Relaxed structures from a DFT study of interstitial H in amorphous In-Ga-Zn oxide (In:Ga:Zn = 1:3:6)

They can include metastable forms and reference structures, such as a clean host or a free molecule. Learned potentials proposed many of the starting structures, and made any amorphous part.

A periodic cell (Ga21HIn7O84Zn42, charge -1), relaxed in HSE06:
155
Lattice="12.5908 0 0 0 12.5908 0 0 0 12.5908" pbc="T T T"
O 7.628 7.359 0.106
O 2.707 7.441 0.183
Zn 1.456 0.393 0.319
Zn 0.264 3.64 0.507
O 11.085 4.358 0.54
Ga 1.245 6.422 0.536
O 10.615 9.296 0.603
Zn 10.744 7.32 0.932
Ga 9.525 0.818 1.147
Ga 11.736 10.698 1.107
O 7.71 0.379 1.192
Zn 8.94 10.278 1.256
O 8.293 4.048 1.434
O 10.29 11.79 1.383
O 3.614 2.182 1.502
Ga 6.501 3.375 1.532
O 1.402 4.837 1.525
O 5.419 9.091 1.495
Zn 4.676 10.96 1.456
O -0.001 7.265 1.571
In 7.617 6.15 1.718
O 5.831 5.072 1.781
O 2.922 10.184 1.824
In 3.537 8.258 1.878
Zn 2.895 3.752 2.22
O 9.567 6.591 2.234
O 1.757 0.122 2.274
Zn 10.088 3.773 2.294
O 0.059 10.288 2.648
O 9.918 1.823 2.652
Zn 6.751 0.556 2.906
O 5.025 12.173 2.911
Zn 3.665 1.051 2.99
O 8.101 10.238 3.009
Ga 1.747 10.952 2.977
O 6.327 2.427 3.069
O 3.438 6.747 3.186
Zn 12.558 8.388 3.196
Zn 6.555 9.051 3.18
Zn 0.706 1.268 3.309
Zn 0.401 4.696 3.324
O 1.37 2.998 3.429
Zn 4.972 5.615 3.419
O 6.925 7.134 3.48
O 11.138 4.615 3.642
O 3.824 4.039 3.939
Ga 10.262 6.216 3.862
Ga 10.226 1.196 4.338
O 11.163 7.681 4.422
O 1.502 8.422 4.371
O 12.015 1.189 4.613
O 5.384 9.593 4.606
Ga 8.395 11.11 4.588
O 7.462 0.13 4.689
Ga 2.373 6.877 4.699
O 2.455 11.141 4.667
In 4.563 11.465 4.835
O 4.09 1.234 4.911
In 5.404 2.998 4.88
O 10.048 11.976 4.903
O 1.259 5.397 4.99
Zn 2.34 3.567 5.089
O 5.951 5.115 5.116
O 9.042 5.569 5.089
Ga 7.357 6.281 5.051
O 9.395 2.185 5.654
Zn 1.605 9.771 5.813
O 12.257 10.15 5.942
O 7.953 10.024 5.984
Ga 7.864 1.244 6.176
Zn 12.561 2.132 6.204
Zn 9.802 4.074 6.19
O 3.408 6.849 6.162
Zn 6.176 8.986 6.239
Ga 11.317 11.675 6.242
In 11.261 8.401 6.333
O 6.658 2.556 6.44
O 1.88 2.481 6.636
O 7.124 7.226 6.593
Zn 0.261 5.506 6.705
Zn 4.798 5.513 6.656
O 11.687 3.824 6.769
O 4.842 11.854 6.827
In 3.676 1.154 7.001
O 4.268 3.628 6.992
O 12.161 0.417 7.141
O 12.495 7.254 7.422
O 9.591 8.286 7.565
O 2.231 9.2 7.615
Ga 8.759 9.987 7.614
O 7.959 0.224 7.694
O 4.886 9.032 7.693
O 10.304 10.994 7.697
Ga 3.527 7.741 7.792
O 9.159 5.145 7.869
Ga 8.426 6.864 7.866
Zn 3.563 10.713 8.007
O 2.451 12.389 8.008
Zn 2.671 3.739 8.05
Zn 5.876 3.094 8.242
O 1.081 4.872 8.414
O 4.56 6.308 8.375
Ga 0.805 0.295 8.491
Zn 12.243 3.474 8.631
In 6.148 12.301 8.567
O 4.965 1.436 8.661
Zn 0.832 8.276 8.78
O 7.448 10.183 8.865
O 7.978 2.766 9.286
Zn 8.698 0.99 9.396
O 0.577 1.905 9.366
Ga 9.189 4.149 9.402
Zn 5.769 9.286 9.399
Ga 10.938 11.502 9.383
O 7.659 7.081 9.503
O 2.401 7.243 9.578
O 4.846 11.056 9.562
O 0.188 11.495 9.561
O 10.512 0.627 9.743
Zn 5.856 6.4 9.721
O 5.74 4.374 9.903
O 10.933 3.829 10.027
Ga 1.795 5.549 9.982
O 2.76 3.901 10.1
O 10.08 10.29 10.41
O 0.116 8.869 10.473
Zn 8.249 10.65 10.569
O 7.41 12.531 10.558
Zn 1.903 2.24 10.742
Zn 6.99 3.312 10.931
O 5.238 8.119 10.851
Zn 11.429 1.72 11.03
O 2.67 10.156 11.036
Ga 0.897 10.442 10.956
Zn 3.797 11.732 10.983
O 8.515 4.688 11.068
Zn 3.255 8.292 11.079
Zn 4.352 4.369 11.181
Zn 8.524 6.688 11.176
Zn 10.928 8.777 11.186
Zn 11.361 5.291 11.322
O 0.72 5.585 11.497
O 2.887 0.779 11.558
O 10.431 6.946 11.554
O 0.451 2.008 12.194
O 9.861 1.784 12.252
Ga 6.925 12.208 12.308
Zn 9.391 3.619 12.413
Zn 6.327 8.7 12.391
O 7.537 10.393 12.386
O 6.09 2.61 12.466
O 0.328 11.379 12.456
O 5.109 12.133 12.539
Zn 4.471 1.477 12.581
H 3.848 4.85 12.553

A periodic cell (Ga21HIn7O84Zn42, charge -1), relaxed in r2SCAN:
155
Lattice="12.5908 0 0 0 12.5908 0 0 0 12.5908" pbc="T T T"
O 7.711 7.464 0.225
O 2.654 7.571 0.236
Zn 1.493 0.423 0.302
Ga 1.212 6.5 0.465
O 11.108 4.232 0.615
O 10.687 9.236 0.625
Zn 0.265 3.422 0.939
Zn 10.682 7.283 1.039
Ga 11.739 10.698 1.119
O 7.686 0.381 1.162
Ga 9.503 0.77 1.159
O 1.569 4.926 1.339
Zn 8.956 10.152 1.253
Zn 4.65 10.981 1.351
O 10.25 11.73 1.432
O 3.718 2.175 1.512
Ga 6.502 3.358 1.519
O 8.283 4.085 1.472
O 5.395 9.108 1.562
O 5.757 5.031 1.824
In 7.559 6.155 1.778
O 12.551 7.029 1.79
O 2.894 10.238 1.797
In 3.49 8.302 1.99
Zn 2.912 3.764 2.053
O 1.72 0.165 2.304
Zn 10.076 3.773 2.34
O 9.486 6.649 2.373
O 9.919 1.807 2.633
O 0.064 10.246 2.657
Zn 6.695 0.471 2.827
O 1.001 3.089 2.896
O 4.972 12.139 2.864
Zn 3.57 0.968 2.951
O 6.43 2.37 3.037
Zn 0.299 5.185 3.008
O 8.123 10.038 2.999
Ga 1.734 10.974 2.995
Zn 6.506 8.959 3.228
Zn 0.603 1.316 3.329
O 3.458 6.791 3.324
Zn 12.497 8.39 3.321
Zn 4.943 5.614 3.475
O 11.151 4.658 3.639
O 6.753 6.998 3.598
O 3.694 4 3.869
Ga 10.176 6.169 3.993
Ga 10.15 1.131 4.302
O 1.521 8.445 4.404
O 11.109 7.647 4.533
Ga 8.404 10.966 4.542
O 11.939 1.029 4.642
O 5.352 9.544 4.648
O 7.409 12.542 4.575
In 5.319 2.902 4.686
Zn 1.995 3.662 4.707
O 2.465 11.142 4.673
Ga 2.351 6.892 4.812
In 4.584 11.465 4.837
O 4.068 1.162 4.896
O 1.11 5.483 4.869
O 9.992 11.919 4.925
O 8.928 5.406 5.14
Ga 7.255 6.148 5.175
O 5.826 4.949 5.262
O 9.275 2.13 5.593
Zn 1.645 9.796 5.851
O 12.288 10.165 5.904
O 7.958 9.963 6.002
Ga 7.83 1.032 6.052
O 1.576 2.545 6.133
Zn 12.289 2.168 6.186
Ga 11.378 11.717 6.197
O 6.387 2.146 6.309
Zn 6.175 8.936 6.261
Zn 9.607 3.994 6.421
O 3.286 6.654 6.358
In 11.25 8.445 6.429
Zn 0.188 5.507 6.698
O 7.089 7.188 6.654
Zn 4.621 5.257 6.763
O 5.008 11.766 6.845
O 11.534 3.857 6.871
In 4.106 1.196 7.089
O 12.186 0.44 7.186
O 3.968 3.444 7.436
O 12.571 7.287 7.424
O 8.061 0.081 7.614
O 2.31 9.228 7.618
Ga 8.812 10.069 7.609
O 9.577 8.333 7.674
O 10.408 10.999 7.707
Zn 2.075 3.358 7.789
O 4.952 8.874 7.776
Ga 3.58 7.628 7.932
O 2.656 12.505 7.94
O 9.105 5.289 8.023
Ga 8.332 6.976 8.023
Zn 3.646 10.693 8
Zn 6.712 2.502 8.213
Ga 0.981 0.364 8.397
O 1.019 4.877 8.456
O 8.633 2.654 8.583
O 4.671 6.114 8.569
In 6.325 12.072 8.645
Zn 12.119 3.514 8.726
O 5.329 1.313 8.831
H 6.547 4.92 8.838
Zn 0.895 8.338 8.774
O 7.535 10.175 8.919
O 0.978 2.115 9.076
O 6.311 4.067 9.23
Zn 8.913 0.911 9.303
Zn 4.349 4.233 9.296
Zn 5.914 9.149 9.437
Ga 11.108 11.512 9.376
Ga 9.182 4.136 9.469
O 0.369 11.575 9.51
O 2.485 7.295 9.568
O 7.493 7.27 9.634
O 4.875 10.942 9.581
O 10.718 0.642 9.799
Ga 1.802 5.594 9.995
O 10.925 3.786 10.185
O 2.834 4.103 10.444
Zn 5.642 6.509 10.406
O 0.189 8.928 10.473
O 10.27 10.3 10.452
O 7.621 12.494 10.517
Zn 8.435 10.595 10.617
Zn 1.949 2.394 10.803
Zn 3.854 11.825 10.913
O 5.16 8.312 11.014
Ga 0.921 10.53 10.976
O 8.42 4.657 11.077
O 2.688 10.288 11.129
Zn 11.39 1.767 11.195
Zn 8.471 6.696 11.226
Zn 3.197 8.436 11.152
Zn 11.012 8.686 11.201
Zn 6.299 4.423 11.377
O 0.628 5.883 11.397
O 2.918 0.853 11.541
Zn 11.384 5.229 11.486
O 10.398 6.904 11.651
O 0.477 2.048 12.175
Ga 6.985 12.218 12.233
O 9.784 1.754 12.268
O 6.091 2.779 12.402
Zn 9.289 3.584 12.426
O 7.594 10.396 12.377
Zn 4.533 1.595 12.479
Zn 6.357 8.764 12.487
O 0.294 11.451 12.469
O 5.164 12.191 12.476

A periodic cell (Ga21HIn7O84Zn42, charge -1), relaxed in HSE06:
155
Lattice="12.5908 0 0 0 12.5908 0 0 0 12.5908" pbc="T T T"
O 7.692 7.434 0.222
O 2.651 7.569 0.235
Zn 1.498 0.423 0.301
Ga 1.214 6.496 0.463
O 11.107 4.224 0.606
O 10.695 9.243 0.629
Zn 0.273 3.43 0.919
Zn 10.68 7.287 1.033
Ga 11.748 10.699 1.117
O 7.689 0.356 1.169
Ga 9.497 0.767 1.167
O 1.573 4.927 1.331
Zn 8.966 10.173 1.264
Zn 4.663 10.977 1.382
O 10.267 11.739 1.423
O 3.683 2.159 1.513
Ga 6.506 3.366 1.532
O 8.282 4.088 1.482
O 5.404 9.103 1.567
O 5.767 5.035 1.835
In 7.56 6.151 1.781
O 12.554 7.029 1.78
O 2.909 10.221 1.819
In 3.511 8.292 1.962
Zn 2.912 3.762 2.06
O 1.719 0.153 2.31
Zn 10.082 3.757 2.338
O 9.478 6.656 2.364
O 9.896 1.796 2.644
O 0.071 10.244 2.65
Zn 6.703 0.477 2.841
O 1.004 3.099 2.889
O 4.98 12.136 2.892
Zn 3.577 0.961 2.961
O 6.401 2.371 3.036
Zn 0.299 5.185 3.006
O 8.142 10.042 3.015
Ga 1.737 10.966 2.992
Zn 6.522 8.96 3.236
Zn 0.606 1.324 3.314
O 3.471 6.822 3.327
Zn 12.493 8.387 3.315
Zn 4.944 5.624 3.48
O 11.144 4.674 3.623
O 6.769 6.995 3.597
O 3.702 4.004 3.87
Ga 10.165 6.174 3.978
Ga 10.15 1.124 4.31
O 1.496 8.434 4.422
O 11.091 7.65 4.525
O 11.935 1.067 4.617
Ga 8.423 10.971 4.553
O 7.468 12.564 4.567
In 5.316 2.908 4.689
Zn 1.995 3.67 4.701
O 5.374 9.557 4.652
O 2.463 11.125 4.67
Ga 2.354 6.898 4.806
In 4.563 11.446 4.841
O 4.071 1.174 4.907
O 1.119 5.489 4.86
O 10.02 11.911 4.93
O 8.928 5.412 5.132
Ga 7.256 6.146 5.174
O 5.825 4.955 5.258
O 9.289 2.129 5.6
Zn 1.621 9.789 5.854
O 7.971 9.979 6.012
O 12.264 10.143 5.95
Ga 7.837 1.049 6.053
O 1.572 2.56 6.128
Zn 12.293 2.165 6.174
Ga 11.359 11.695 6.23
O 6.404 2.171 6.289
O 3.284 6.658 6.349
Zn 6.186 8.94 6.266
Zn 9.618 4.002 6.411
In 11.244 8.411 6.418
O 7.109 7.193 6.643
Zn 0.196 5.499 6.698
Zn 4.609 5.253 6.758
O 4.999 11.766 6.83
O 11.539 3.857 6.87
In 4.103 1.187 7.08
O 12.193 0.429 7.168
O 3.963 3.436 7.432
O 12.556 7.275 7.425
O 8.04 0.104 7.616
O 2.315 9.224 7.616
Ga 8.816 10.055 7.619
O 9.583 8.329 7.66
O 10.383 11.02 7.735
Zn 2.072 3.347 7.791
O 4.95 8.87 7.771
Ga 3.583 7.625 7.924
O 2.646 12.513 7.92
O 9.108 5.289 8.023
Ga 8.336 6.971 8.021
Zn 3.642 10.698 7.998
Zn 6.701 2.514 8.199
Ga 0.975 0.362 8.386
O 1.023 4.873 8.457
O 8.618 2.657 8.597
O 4.668 6.116 8.557
In 6.321 12.075 8.632
Zn 12.12 3.521 8.724
O 5.327 1.302 8.796
Zn 0.898 8.329 8.764
H 6.533 4.917 8.869
O 7.534 10.182 8.916
O 0.973 2.107 9.069
O 6.298 4.06 9.238
Zn 8.902 0.914 9.305
Zn 4.342 4.244 9.285
Zn 5.904 9.162 9.428
Ga 11.103 11.518 9.396
Ga 9.18 4.136 9.465
O 0.361 11.59 9.515
O 2.485 7.285 9.561
O 7.508 7.273 9.628
O 4.876 10.958 9.567
O 10.706 0.642 9.809
Ga 1.8 5.588 9.994
O 10.924 3.793 10.177
O 2.825 4.096 10.433
Zn 5.639 6.52 10.419
O 0.186 8.941 10.456
O 10.264 10.304 10.456
O 7.607 12.491 10.524
Zn 8.43 10.605 10.614
Zn 1.948 2.379 10.795
Zn 3.863 11.811 10.929
O 5.163 8.331 11.012
Ga 0.922 10.533 10.966
O 8.43 4.653 11.072
Zn 3.197 8.43 11.144
O 2.684 10.283 11.116
Zn 11.375 1.774 11.204
Zn 8.47 6.683 11.224
Zn 11.018 8.694 11.201
Zn 6.279 4.42 11.395
O 0.632 5.882 11.397
O 2.926 0.849 11.541
Zn 11.381 5.236 11.48
O 10.399 6.911 11.648
O 0.478 2.042 12.172
Ga 6.985 12.207 12.239
O 9.78 1.756 12.287
O 6.087 2.776 12.428
Zn 9.278 3.584 12.43
O 7.602 10.393 12.381
Zn 4.533 1.585 12.501
Zn 6.367 8.758 12.49
O 0.307 11.438 12.469
O 5.168 12.177 12.489

A periodic cell (Ga21HIn7O84Zn42, charge -1), relaxed in r2SCAN:
155
Lattice="12.5908 0 0 0 12.5908 0 0 0 12.5908" pbc="T T T"
O 7.668 7.403 0.118
O 2.801 7.388 0.186
Zn 1.443 0.41 0.299
Ga 1.242 6.471 0.502
O 11.068 4.261 0.562
O 10.587 9.319 0.603
Zn 0.191 3.419 0.89
Zn 10.726 7.356 0.96
Ga 11.733 10.688 1.144
O 7.713 0.345 1.242
Ga 9.514 0.813 1.207
Zn 8.934 10.309 1.299
Zn 4.676 10.921 1.375
O 3.747 2.215 1.473
Ga 6.463 3.329 1.477
O 8.255 4.055 1.463
O 1.466 4.961 1.525
O 0.004 7.35 1.536
O 5.452 9.073 1.544
O 10.312 11.804 1.496
O 5.726 5.041 1.654
In 7.587 6.128 1.694
O 2.929 10.13 1.781
In 3.579 8.205 1.929
Zn 2.748 3.641 2.143
O 9.562 6.559 2.233
O 1.823 0.109 2.262
Zn 10.082 3.815 2.323
O 9.918 1.856 2.683
O 0.869 2.886 2.688
O 0.078 10.265 2.676
O 5.045 12.107 2.848
Zn 6.729 0.54 2.911
Zn 3.68 0.982 2.894
Ga 1.779 10.925 2.947
O 8.095 10.191 3.045
O 6.359 2.428 3.056
Zn 12.589 8.354 3.224
Zn 6.572 8.982 3.214
Zn 0.645 1.155 3.31
Zn 0.434 4.723 3.321
O 3.488 6.761 3.326
Zn 4.889 5.47 3.351
O 6.894 7.05 3.474
O 11.158 4.644 3.683
O 3.681 3.904 3.847
Ga 10.231 6.221 3.889
Ga 10.219 1.163 4.337
O 11.142 7.695 4.43
O 1.468 8.355 4.487
O 5.357 9.465 4.624
O 2.482 11.09 4.637
Ga 8.353 11.083 4.62
O 7.407 0.105 4.702
O 12.014 1.014 4.666
O 4.139 1.125 4.822
In 5.35 2.927 4.826
Ga 2.413 6.861 4.83
In 4.604 11.386 4.776
O 9.992 11.96 4.941
O 1.281 5.331 5.013
O 5.836 5.046 5.103
O 8.992 5.521 5.084
Ga 7.282 6.19 5.053
Zn 2.507 3.761 5.359
O 9.408 2.184 5.652
Zn 1.629 9.793 5.843
O 7.891 10.007 6.025
O 12.286 10.189 5.961
Ga 7.871 1.241 6.159
Zn 12.45 2.117 6.201
Zn 9.78 4.08 6.209
Ga 11.323 11.709 6.243
O 3.392 6.678 6.348
In 11.28 8.426 6.348
Zn 6.147 8.909 6.274
O 1.773 2.303 6.397
O 6.625 2.539 6.408
O 7.066 7.129 6.612
Zn 0.238 5.497 6.738
O 3.936 3.603 6.839
O 11.659 3.82 6.799
Zn 4.846 5.364 6.8
O 4.866 11.708 6.785
In 3.651 1.052 6.879
O 12.057 0.46 7.247
O 12.518 7.254 7.433
O 9.571 8.273 7.553
O 2.265 9.152 7.61
Ga 8.768 9.982 7.627
O 8.001 0.254 7.695
O 10.319 10.986 7.713
O 4.93 8.864 7.796
O 2.401 12.264 7.818
O 9.185 5.155 7.903
Ga 8.396 6.851 7.888
Ga 3.548 7.623 7.934
Zn 3.561 10.642 7.973
Zn 2.363 3.376 8.076
Zn 6.101 2.905 8.281
Ga 0.862 0.329 8.441
O 1.064 4.85 8.436
O 4.946 1.354 8.511
In 6.176 12.244 8.496
O 4.695 6.114 8.604
Zn 12.185 3.476 8.679
Zn 0.85 8.308 8.776
O 7.465 10.237 8.887
O 0.976 2.067 9.113
O 7.983 2.767 9.271
Zn 8.707 1.009 9.447
Ga 9.194 4.136 9.431
Zn 5.792 9.394 9.445
Ga 10.963 11.578 9.374
O 7.698 7.172 9.547
O 4.792 11.087 9.512
Zn 4.683 4.331 9.631
O 2.476 7.272 9.572
O 0.217 11.622 9.609
O 10.554 0.715 9.765
Ga 1.829 5.565 9.977
Zn 5.876 6.754 10.038
O 10.933 3.775 10.101
O 2.848 3.994 10.181
O 0.123 8.915 10.449
O 10.14 10.349 10.438
O 7.42 12.532 10.544
Zn 8.304 10.686 10.598
Zn 1.938 2.352 10.819
Zn 6.713 3.551 10.846
O 5.217 8.379 10.969
Ga 0.874 10.5 10.966
Zn 3.799 11.775 10.961
O 8.456 4.69 11.061
Zn 3.23 8.383 11.149
O 2.649 10.219 11.057
Zn 11.345 1.767 11.159
Zn 8.573 6.683 11.201
Zn 10.933 8.772 11.181
O 5.561 5.272 11.291
Zn 11.42 5.236 11.435
O 0.72 5.729 11.44
O 2.882 0.815 11.553
O 10.472 6.928 11.583
O 0.437 2.031 12.13
H 5.28 5.377 12.216
O 9.762 1.763 12.285
Ga 6.931 12.284 12.303
O 6.196 2.507 12.419
Zn 9.294 3.605 12.422
O 7.578 10.455 12.411
Zn 4.5 1.532 12.472
Zn 6.414 8.803 12.461
O 0.308 11.403 12.491
O 5.109 12.136 12.501

A periodic cell (Ga21HIn7O84Zn42, charge -1), relaxed in HSE06:
155
Lattice="12.5908 0 0 0 12.5908 0 0 0 12.5908" pbc="T T T"
O 7.648 7.373 0.116
O 2.793 7.403 0.192
Zn 1.456 0.414 0.299
Ga 1.243 6.472 0.502
O 11.072 4.256 0.557
O 10.602 9.322 0.602
Zn 0.205 3.429 0.876
Zn 10.73 7.358 0.957
Ga 11.741 10.691 1.138
O 7.714 0.329 1.244
Ga 9.507 0.808 1.218
Zn 8.947 10.312 1.304
Zn 4.685 10.92 1.397
O 3.698 2.186 1.469
Ga 6.477 3.343 1.482
O 8.263 4.063 1.476
O 1.478 4.963 1.512
O 0.006 7.338 1.54
O 5.454 9.068 1.548
O 10.322 11.806 1.482
O 5.741 5.048 1.667
In 7.593 6.128 1.702
O 2.941 10.121 1.805
In 3.589 8.204 1.916
Zn 2.755 3.643 2.151
O 9.554 6.579 2.232
O 1.807 0.099 2.272
Zn 10.094 3.795 2.324
O 9.903 1.841 2.696
O 0.87 2.9 2.681
O 0.082 10.262 2.667
Zn 6.727 0.544 2.918
Zn 3.677 0.975 2.905
Ga 1.776 10.921 2.945
O 5.043 12.102 2.873
O 6.335 2.427 3.047
O 8.114 10.184 3.056
Zn 12.577 8.356 3.224
Zn 6.585 8.977 3.218
Zn 0.631 1.172 3.293
Zn 0.437 4.729 3.316
O 3.5 6.786 3.327
Zn 4.898 5.486 3.36
O 6.91 7.044 3.478
O 11.159 4.663 3.663
O 3.694 3.913 3.846
Ga 10.221 6.224 3.878
Ga 10.213 1.159 4.353
O 11.124 7.694 4.431
O 1.449 8.338 4.493
O 5.376 9.471 4.626
O 2.477 11.07 4.636
Ga 8.368 11.082 4.624
O 7.45 0.114 4.69
O 12.006 1.05 4.651
O 4.135 1.142 4.828
In 5.351 2.934 4.821
Ga 2.417 6.863 4.823
In 4.582 11.359 4.774
O 10.01 11.953 4.946
O 1.294 5.331 5.009
O 5.844 5.048 5.106
O 8.996 5.516 5.078
Ga 7.29 6.184 5.057
Zn 2.522 3.762 5.362
O 9.403 2.18 5.663
Zn 1.603 9.778 5.841
O 7.904 10.018 6.031
O 12.259 10.167 5.99
Ga 7.863 1.246 6.156
Zn 12.46 2.112 6.199
Zn 9.78 4.078 6.217
O 3.391 6.695 6.341
In 11.269 8.401 6.342
Zn 6.158 8.911 6.278
Ga 11.308 11.689 6.268
O 1.783 2.301 6.401
O 6.618 2.541 6.39
O 7.088 7.133 6.605
Zn 0.244 5.491 6.737
O 3.926 3.623 6.845
O 11.662 3.816 6.799
Zn 4.832 5.373 6.794
O 4.856 11.703 6.766
In 3.641 1.041 6.862
O 12.065 0.447 7.234
O 12.504 7.249 7.429
O 9.572 8.275 7.548
O 2.268 9.151 7.607
Ga 8.77 9.98 7.633
O 7.971 0.26 7.691
O 10.302 11.002 7.734
O 4.928 8.867 7.792
O 2.395 12.27 7.806
O 9.183 5.158 7.909
Ga 8.4 6.852 7.892
Ga 3.55 7.628 7.929
Zn 3.553 10.648 7.969
Zn 2.357 3.376 8.078
Zn 6.103 2.894 8.277
Ga 0.859 0.328 8.434
O 1.059 4.852 8.439
O 4.935 1.344 8.471
In 6.158 12.247 8.472
O 4.694 6.131 8.598
Zn 12.183 3.481 8.68
Zn 0.852 8.302 8.766
O 7.469 10.234 8.888
O 0.969 2.061 9.108
O 7.999 2.762 9.257
Zn 8.697 1 9.444
Ga 9.19 4.133 9.432
Zn 5.783 9.41 9.435
Ga 10.965 11.58 9.391
O 7.702 7.164 9.546
O 4.792 11.104 9.5
Zn 4.669 4.348 9.631
O 2.473 7.266 9.566
O 0.216 11.632 9.612
O 10.546 0.709 9.775
Ga 1.823 5.565 9.976
Zn 5.876 6.756 10.039
O 10.927 3.788 10.095
O 2.834 3.997 10.178
O 0.126 8.931 10.435
O 10.141 10.348 10.44
Zn 8.306 10.689 10.595
O 7.42 12.524 10.553
Zn 1.937 2.338 10.809
Zn 6.701 3.557 10.844
O 5.221 8.39 10.961
Ga 0.879 10.505 10.96
Zn 3.81 11.768 10.971
O 8.454 4.677 11.06
Zn 3.232 8.38 11.142
O 2.65 10.219 11.052
Zn 11.336 1.76 11.174
Zn 8.572 6.67 11.203
Zn 10.946 8.774 11.18
O 5.548 5.283 11.297
Zn 11.421 5.242 11.431
O 0.721 5.74 11.438
O 2.895 0.815 11.55
O 10.469 6.933 11.581
O 0.441 2.028 12.128
H 5.286 5.399 12.222
O 9.766 1.765 12.31
Ga 6.937 12.264 12.307
O 6.194 2.525 12.434
Zn 9.295 3.609 12.429
O 7.585 10.444 12.412
Zn 4.51 1.528 12.491
Zn 6.417 8.792 12.464
O 0.32 11.397 12.49
O 5.118 12.127 12.512
